Relaxed structures from a DFT study of N on C's site at the Si core of the Lomer edge dislocation in SiC (F-43m)

They can include metastable forms and reference structures, such as a clean host or a free molecule. Learned potentials proposed many of the starting structures, and made any amorphous part.

Carriers that the clean core traps (280 C and 280 Si atoms, charge +2), relaxed in r2SCAN:
560
Lattice="15.3561 -15.482 -1.5404 15.3562 15.482 1.5401 0 0 12.3218" pbc="T T T"
Si 15.318 -13.821 0.002
C 13.915 -12.655 0.001
C 16.969 -12.726 0.001
Si 15.751 -9.399 0
Si 18.83 -9.442 0
Si 12.74 -9.322 0.001
Si 9.73 -9.209 0
C 20.432 -8.353 0
C 14.277 -8.267 -0.001
C 17.314 -8.305 -0.001
C 8.188 -8.195 0
C 11.272 -8.209 0
Si 6.647 -5.161 0
Si 9.726 -5.162 0
Si 12.736 -5.074 -0.001
Si 15.732 -4.99 -0.001
Si 18.821 -4.949 -0.001
Si 21.967 -4.881 0
Si 25.121 -4.881 0
C 8.187 -4.177 0
C 5.175 -4.059 0.001
C 11.199 -4.058 -0.001
C 14.164 -3.904 -0.001
C 17.214 -3.858 -0.001
C 20.339 -3.79 -0.001
C 26.748 -3.79 0.001
C 23.544 -3.692 0
Si 7.035 -1.041 0
Si 9.338 -1.041 0
Si 4.181 -0.676 0.001
Si 12.19 -0.674 -0.001
Si 1.13 -0.582 0.002
Si 15.243 -0.581 -0.001
Si 18.352 -0.517 -0.002
Si 28.736 -0.517 0.002
Si 21.548 -0.368 -0.001
Si 25.541 -0.368 0.001
C 15.068 -14.905 1.542
Si 14.077 -11.567 1.541
Si 17.127 -11.632 1.541
C 18.761 -10.562 1.54
C 15.665 -10.491 1.54
C 12.677 -10.377 1.54
Si 8.187 -7.183 1.54
Si 11.274 -7.188 1.54
Si 14.29 -7.198 1.54
Si 17.327 -7.193 1.54
Si 20.436 -7.204 1.54
Si 23.544 -7.208 1.54
C 6.64 -6.176 1.541
C 9.736 -6.176 1.54
C 12.78 -6.119 1.539
C 15.788 -6.082 1.539
C 18.867 -6.074 1.539
C 21.988 -6.035 1.54
Si 8.187 -3.174 1.54
Si 5.248 -3.018 1.541
Si 11.124 -3.017 1.54
Si 14.038 -2.821 1.539
Si 17.094 -2.759 1.539
Si 20.255 -2.668 1.539
Si 26.833 -2.668 1.541
Si 23.545 -2.54 1.54
C 6.769 -2.049 1.541
C 9.604 -2.048 1.54
C 3.93 -1.756 1.541
C 12.444 -1.754 1.539
C 15.462 -1.666 1.539
C 18.558 -1.61 1.539
C 28.529 -1.611 1.542
C 21.771 -1.479 1.539
C 25.317 -1.48 1.541
Si 6.241 1.439 1.541
Si 10.132 1.44 1.54
Si 3.054 1.6 1.541
Si 13.319 1.601 1.539
Si 16.412 1.662 1.539
Si 19.437 1.755 1.539
Si 27.652 1.755 1.542
Si 22.256 2.079 1.539
Si 24.834 2.08 1.541
C 8.188 2.41 1.54
C 4.782 2.655 1.541
C 11.593 2.654 1.54
C 14.762 2.755 1.54
C 17.817 2.827 1.54
C 20.704 3.044 1.54
C 26.384 3.044 1.541
C 23.544 3.32 1.54
Si 6.623 5.946 1.54
Si 9.752 5.947 1.541
Si 12.901 6.04 1.541
Si 15.98 6.084 1.54
Si 18.991 6.16 1.54
Si 22.001 6.274 1.54
C 8.188 7.111 1.54
C 11.299 7.129 1.541
C 14.417 7.176 1.541
C 17.454 7.215 1.541
C 20.46 7.274 1.541
Si 18.994 10.408 1.541
Si 12.91 10.532 1.542
Si 15.998 10.492 1.541
C 14.517 11.623 1.542
C 17.566 11.577 1.542
Si 15.318 -13.821 3.082
C 13.915 -12.655 3.081
C 16.969 -12.726 3.081
Si 15.751 -9.399 3.08
Si 18.83 -9.442 3.08
Si 12.74 -9.322 3.081
Si 9.73 -9.209 3.081
C 20.432 -8.353 3.08
C 14.277 -8.267 3.08
C 17.314 -8.305 3.08
C 8.188 -8.195 3.081
C 11.272 -8.209 3.08
Si 6.647 -5.161 3.081
Si 9.726 -5.162 3.08
Si 12.736 -5.074 3.08
Si 15.732 -4.99 3.079
Si 18.821 -4.949 3.079
Si 21.967 -4.881 3.08
Si 25.121 -4.881 3.081
C 8.187 -4.177 3.08
C 5.175 -4.059 3.082
C 11.199 -4.058 3.079
C 14.164 -3.904 3.079
C 17.214 -3.858 3.079
C 20.339 -3.79 3.079
C 26.748 -3.79 3.082
C 23.544 -3.692 3.081
Si 7.035 -1.041 3.081
Si 9.338 -1.041 3.08
Si 4.181 -0.676 3.082
Si 12.19 -0.674 3.08
Si 1.13 -0.582 3.082
Si 15.243 -0.581 3.079
Si 18.352 -0.517 3.079
Si 28.736 -0.517 3.082
Si 21.548 -0.368 3.079
Si 25.541 -0.368 3.082
C 5.902 0.38 3.081
C 10.472 0.38 3.08
C 2.801 0.517 3.082
C 13.573 0.518 3.08
C 16.662 0.577 3.079
C 19.76 0.673 3.079
C 27.328 0.672 3.082
C 22.728 1.066 3.079
C 24.36 1.066 3.081
Si 8.188 3.581 3.081
Si 4.91 3.763 3.081
Si 11.464 3.763 3.08
Si 14.604 3.85 3.08
Si 17.654 3.916 3.079
Si 20.608 4.096 3.079
Si 26.48 4.096 3.081
Si 23.544 4.284 3.08
C 6.597 4.783 3.081
C 9.778 4.783 3.081
C 12.97 4.92 3.081
C 16.066 4.99 3.081
C 19.055 5.105 3.081
C 22.014 5.268 3.08
C 25.075 5.268 3.081
Si 11.295 8.278 3.081
Si 14.404 8.288 3.081
Si 17.441 8.284 3.081
Si 20.456 8.295 3.08
C 9.743 9.447 3.081
C 12.864 9.407 3.082
C 15.943 9.399 3.082
C 18.951 9.363 3.082
Si 14.636 12.722 3.082
Si 17.691 12.66 3.082
C 16.268 13.814 3.082
C 15.068 -14.905 4.622
Si 14.077 -11.567 4.622
Si 17.127 -11.632 4.621
C 18.761 -10.562 4.621
C 15.665 -10.492 4.621
C 12.677 -10.377 4.621
Si 8.187 -7.183 4.621
Si 11.274 -7.188 4.621
Si 14.29 -7.198 4.62
Si 17.327 -7.193 4.62
Si 20.436 -7.204 4.62
Si 23.544 -7.208 4.621
C 6.64 -6.176 4.621
C 9.736 -6.176 4.621
C 12.78 -6.119 4.62
C 15.788 -6.082 4.62
C 18.867 -6.074 4.62
C 21.988 -6.035 4.62
Si 8.187 -3.174 4.621
Si 5.248 -3.018 4.622
Si 11.124 -3.017 4.62
Si 14.038 -2.821 4.619
Si 17.094 -2.759 4.619
Si 20.255 -2.668 4.62
Si 26.833 -2.668 4.622
Si 23.545 -2.54 4.621
C 6.769 -2.049 4.621
C 9.605 -2.048 4.62
C 3.93 -1.756 4.622
C 12.444 -1.754 4.62
C 15.462 -1.666 4.619
C 18.558 -1.61 4.619
C 28.529 -1.611 4.622
C 21.771 -1.479 4.62
C 25.317 -1.48 4.622
Si 6.241 1.439 4.621
Si 10.132 1.44 4.62
Si 3.054 1.6 4.622
Si 13.319 1.601 4.62
Si 16.412 1.662 4.619
Si 19.437 1.755 4.619
Si 27.652 1.755 4.622
Si 22.256 2.079 4.619
Si 24.834 2.08 4.622
C 8.188 2.41 4.621
C 4.782 2.655 4.621
C 11.593 2.654 4.62
C 14.762 2.755 4.62
C 17.817 2.827 4.62
C 20.704 3.044 4.62
C 26.384 3.044 4.621
C 23.544 3.32 4.621
Si 6.623 5.946 4.621
Si 9.752 5.947 4.621
Si 12.901 6.04 4.621
Si 15.98 6.084 4.621
Si 18.991 6.16 4.62
Si 22.001 6.274 4.62
C 8.188 7.111 4.621
C 11.299 7.129 4.621
C 14.417 7.176 4.622
C 17.454 7.215 4.622
C 20.46 7.274 4.621
Si 18.994 10.408 4.622
Si 12.91 10.532 4.622
Si 15.998 10.492 4.622
C 14.517 11.623 4.622
C 17.566 11.577 4.622
Si 15.318 -13.821 6.162
C 13.915 -12.655 6.162
C 16.969 -12.726 6.161
Si 15.751 -9.399 6.161
Si 18.83 -9.442 6.161
Si 12.74 -9.322 6.162
Si 9.73 -9.209 6.161
C 20.432 -8.353 6.161
C 14.277 -8.267 6.16
C 17.314 -8.305 6.16
C 8.188 -8.195 6.161
C 11.272 -8.209 6.161
Si 6.647 -5.161 6.161
Si 9.726 -5.162 6.161
Si 12.736 -5.074 6.16
Si 15.732 -4.99 6.16
Si 18.821 -4.949 6.16
Si 21.967 -4.881 6.161
Si 25.121 -4.881 6.161
C 8.187 -4.177 6.161
C 5.175 -4.059 6.162
C 11.199 -4.058 6.16
C 14.164 -3.904 6.16
C 17.214 -3.858 6.16
C 20.339 -3.79 6.16
C 26.748 -3.79 6.162
C 23.544 -3.692 6.161
Si 7.035 -1.041 6.161
Si 9.338 -1.041 6.161
Si 4.181 -0.676 6.162
Si 12.19 -0.674 6.16
Si 1.13 -0.582 6.163
Si 15.243 -0.581 6.159
Si 18.352 -0.517 6.159
Si 28.736 -0.517 6.163
Si 21.548 -0.368 6.16
Si 25.541 -0.368 6.162
C 5.902 0.38 6.162
C 10.472 0.38 6.161
C 2.801 0.517 6.162
C 13.573 0.518 6.16
C 16.662 0.577 6.16
C 19.76 0.673 6.16
C 27.327 0.672 6.162
C 22.728 1.066 6.16
C 24.36 1.066 6.162
Si 8.188 3.581 6.161
Si 4.91 3.763 6.161
Si 11.464 3.763 6.161
Si 14.604 3.85 6.16
Si 17.654 3.916 6.16
Si 20.608 4.096 6.16
Si 26.48 4.096 6.162
Si 23.544 4.284 6.161
C 6.597 4.783 6.161
C 9.778 4.783 6.161
C 12.97 4.92 6.161
C 16.066 4.99 6.161
C 19.055 5.105 6.161
C 22.014 5.268 6.161
C 25.075 5.268 6.161
Si 11.295 8.278 6.162
Si 14.404 8.288 6.162
Si 17.441 8.284 6.162
Si 20.456 8.295 6.161
C 9.743 9.447 6.161
C 12.864 9.407 6.162
C 15.943 9.399 6.162
C 18.951 9.363 6.162
Si 14.636 12.722 6.162
Si 17.691 12.66 6.162
C 16.268 13.814 6.162
C 15.068 -14.905 7.702
Si 14.077 -11.567 7.702
Si 17.127 -11.632 7.702
C 18.761 -10.562 7.701
C 15.665 -10.492 7.701
C 12.677 -10.377 7.701
Si 8.187 -7.183 7.701
Si 11.274 -7.188 7.701
Si 14.29 -7.198 7.701
Si 17.327 -7.193 7.701
Si 20.436 -7.204 7.701
Si 23.544 -7.208 7.701
C 6.64 -6.176 7.702
C 9.736 -6.176 7.701
C 12.78 -6.119 7.7
C 15.788 -6.082 7.7
C 18.867 -6.074 7.7
C 21.988 -6.035 7.701
Si 8.187 -3.174 7.701
Si 5.248 -3.018 7.702
Si 11.124 -3.017 7.7
Si 14.038 -2.821 7.7
Si 17.094 -2.759 7.7
Si 20.255 -2.668 7.7
Si 26.833 -2.668 7.702
Si 23.545 -2.54 7.701
C 6.769 -2.049 7.702
C 9.604 -2.048 7.701
C 3.93 -1.756 7.702
C 12.444 -1.754 7.7
C 15.462 -1.666 7.7
C 18.558 -1.61 7.7
C 28.529 -1.611 7.703
C 21.771 -1.479 7.7
C 25.317 -1.48 7.702
Si 6.24 1.439 7.702
Si 10.132 1.44 7.701
Si 3.054 1.6 7.702
Si 13.319 1.601 7.7
Si 16.412 1.662 7.7
Si 19.437 1.755 7.7
Si 27.652 1.755 7.703
Si 22.256 2.079 7.7
Si 24.834 2.08 7.702
C 8.188 2.41 7.701
C 4.782 2.655 7.702
C 11.593 2.654 7.701
C 14.762 2.755 7.701
C 17.817 2.827 7.701
C 20.704 3.044 7.701
C 26.384 3.044 7.702
C 23.544 3.32 7.701
Si 6.623 5.946 7.701
Si 9.752 5.947 7.701
Si 12.901 6.04 7.702
Si 15.98 6.084 7.701
Si 18.991 6.16 7.701
Si 22.001 6.274 7.701
C 8.188 7.111 7.701
C 11.299 7.129 7.702
C 14.417 7.176 7.702
C 17.454 7.215 7.702
C 20.46 7.274 7.701
Si 18.994 10.408 7.702
Si 12.91 10.532 7.702
Si 15.998 10.492 7.702
C 14.517 11.623 7.703
C 17.566 11.577 7.702
Si 15.318 -13.821 9.243
C 13.915 -12.655 9.242
C 16.969 -12.726 9.242
Si 15.751 -9.399 9.241
Si 18.83 -9.442 9.241
Si 12.74 -9.322 9.242
Si 9.73 -9.209 9.242
C 20.432 -8.353 9.241
C 14.277 -8.267 9.241
C 17.314 -8.305 9.241
C 8.188 -8.195 9.241
C 11.272 -8.209 9.241
Si 6.647 -5.161 9.242
Si 9.726 -5.162 9.241
Si 12.736 -5.074 9.24
Si 15.732 -4.99 9.24
Si 18.821 -4.949 9.24
Si 21.967 -4.881 9.241
Si 25.121 -4.881 9.242
C 8.187 -4.177 9.241
C 5.175 -4.059 9.242
C 11.199 -4.058 9.24
C 14.164 -3.904 9.24
C 17.214 -3.858 9.24
C 20.339 -3.79 9.24
C 26.748 -3.79 9.242
C 23.544 -3.693 9.241
Si 7.035 -1.041 9.242
Si 9.338 -1.041 9.241
Si 4.181 -0.675 9.242
Si 12.19 -0.674 9.241
Si 1.13 -0.582 9.243
Si 15.243 -0.581 9.24
Si 18.352 -0.517 9.24
Si 28.736 -0.517 9.243
Si 21.548 -0.368 9.24
Si 25.541 -0.368 9.243
C 5.902 0.38 9.242
C 10.472 0.38 9.241
C 2.801 0.517 9.242
C 13.573 0.518 9.241
C 16.662 0.577 9.24
C 19.76 0.673 9.24
C 27.327 0.672 9.243
C 22.728 1.066 9.24
C 24.36 1.066 9.242
Si 8.188 3.581 9.242
Si 4.91 3.763 9.242
Si 11.464 3.763 9.241
Si 14.604 3.85 9.241
Si 17.654 3.916 9.24
Si 20.608 4.096 9.24
Si 26.48 4.096 9.242
Si 23.544 4.284 9.241
C 6.597 4.783 9.242
C 9.778 4.783 9.242
C 12.97 4.92 9.242
C 16.066 4.99 9.242
C 19.055 5.105 9.241
C 22.014 5.268 9.241
C 25.075 5.268 9.242
Si 11.295 8.278 9.242
Si 14.404 8.288 9.242
Si 17.441 8.284 9.242
Si 20.456 8.295 9.241
C 9.743 9.447 9.242
C 12.864 9.407 9.242
C 15.943 9.399 9.243
C 18.951 9.363 9.242
Si 14.636 12.722 9.243
Si 17.691 12.66 9.243
C 16.268 13.814 9.243
C 15.068 -14.905 10.783
Si 14.077 -11.567 10.783
Si 17.127 -11.632 10.782
C 18.761 -10.562 10.782
C 15.665 -10.492 10.781
C 12.677 -10.377 10.782
Si 8.187 -7.183 10.782
Si 11.274 -7.188 10.782
Si 14.29 -7.198 10.781
Si 17.327 -7.193 10.781
Si 20.436 -7.204 10.781
Si 23.544 -7.208 10.782
C 6.64 -6.176 10.782
C 9.735 -6.176 10.781
C 12.78 -6.119 10.781
C 15.788 -6.082 10.78
C 18.867 -6.074 10.781
C 21.988 -6.035 10.781
Si 8.186 -3.174 10.782
Si 5.248 -3.018 10.782
Si 11.124 -3.017 10.781
Si 14.038 -2.821 10.78
Si 17.094 -2.759 10.78
Si 20.255 -2.668 10.78
Si 26.833 -2.668 10.783
Si 23.545 -2.54 10.782
C 6.769 -2.049 10.782
C 9.604 -2.048 10.781
C 3.93 -1.756 10.783
C 12.444 -1.754 10.781
C 15.462 -1.666 10.78
C 18.558 -1.61 10.78
C 28.529 -1.611 10.783
C 21.771 -1.479 10.781
C 25.317 -1.48 10.782
Si 6.24 1.439 10.782
Si 10.132 1.44 10.781
Si 3.054 1.6 10.783
Si 13.319 1.601 10.781
Si 16.412 1.662 10.78
Si 19.437 1.755 10.78
Si 27.652 1.755 10.783
Si 22.256 2.079 10.78
Si 24.834 2.08 10.783
C 8.188 2.41 10.782
C 4.782 2.655 10.782
C 11.593 2.654 10.781
C 14.762 2.755 10.781
C 17.817 2.827 10.781
C 20.704 3.044 10.781
C 26.384 3.044 10.782
C 23.544 3.32 10.781
Si 6.623 5.946 10.782
Si 9.752 5.947 10.782
Si 12.901 6.04 10.782
Si 15.98 6.084 10.782
Si 18.991 6.16 10.781
Si 22.001 6.274 10.781
C 8.188 7.111 10.782
C 11.299 7.129 10.782
C 14.417 7.176 10.782
C 17.454 7.215 10.783
C 20.46 7.274 10.782
Si 18.994 10.408 10.782
Si 12.91 10.532 10.783
Si 15.998 10.492 10.783
C 14.517 11.623 10.783
C 17.566 11.577 10.783
C 5.902 0.38 12.322
C 10.472 0.38 12.322
C 2.801 0.517 12.323
C 13.573 0.518 12.321
C 16.662 0.577 12.321
C 19.76 0.673 12.321
C 27.327 0.672 12.323
C 22.728 1.066 12.321
C 24.36 1.066 12.323
Si 8.188 3.581 12.322
Si 4.91 3.763 12.322
Si 11.464 3.763 12.322
Si 14.604 3.85 12.321
Si 17.654 3.916 12.321
Si 20.608 4.096 12.321
Si 26.48 4.096 12.323
Si 23.544 4.284 12.322
C 6.597 4.783 12.322
C 9.778 4.783 12.322
C 12.97 4.92 12.322
C 16.066 4.99 12.322
C 19.055 5.105 12.322
C 22.014 5.268 12.322
C 25.075 5.268 12.322
Si 11.295 8.278 12.323
Si 14.404 8.288 12.323
Si 17.441 8.284 12.322
Si 20.456 8.295 12.322
C 9.743 9.447 12.322
C 12.864 9.407 12.323
C 15.943 9.399 12.323
C 18.951 9.363 12.323
Si 14.636 12.722 12.323
Si 17.691 12.66 12.323
C 16.268 13.814 12.323
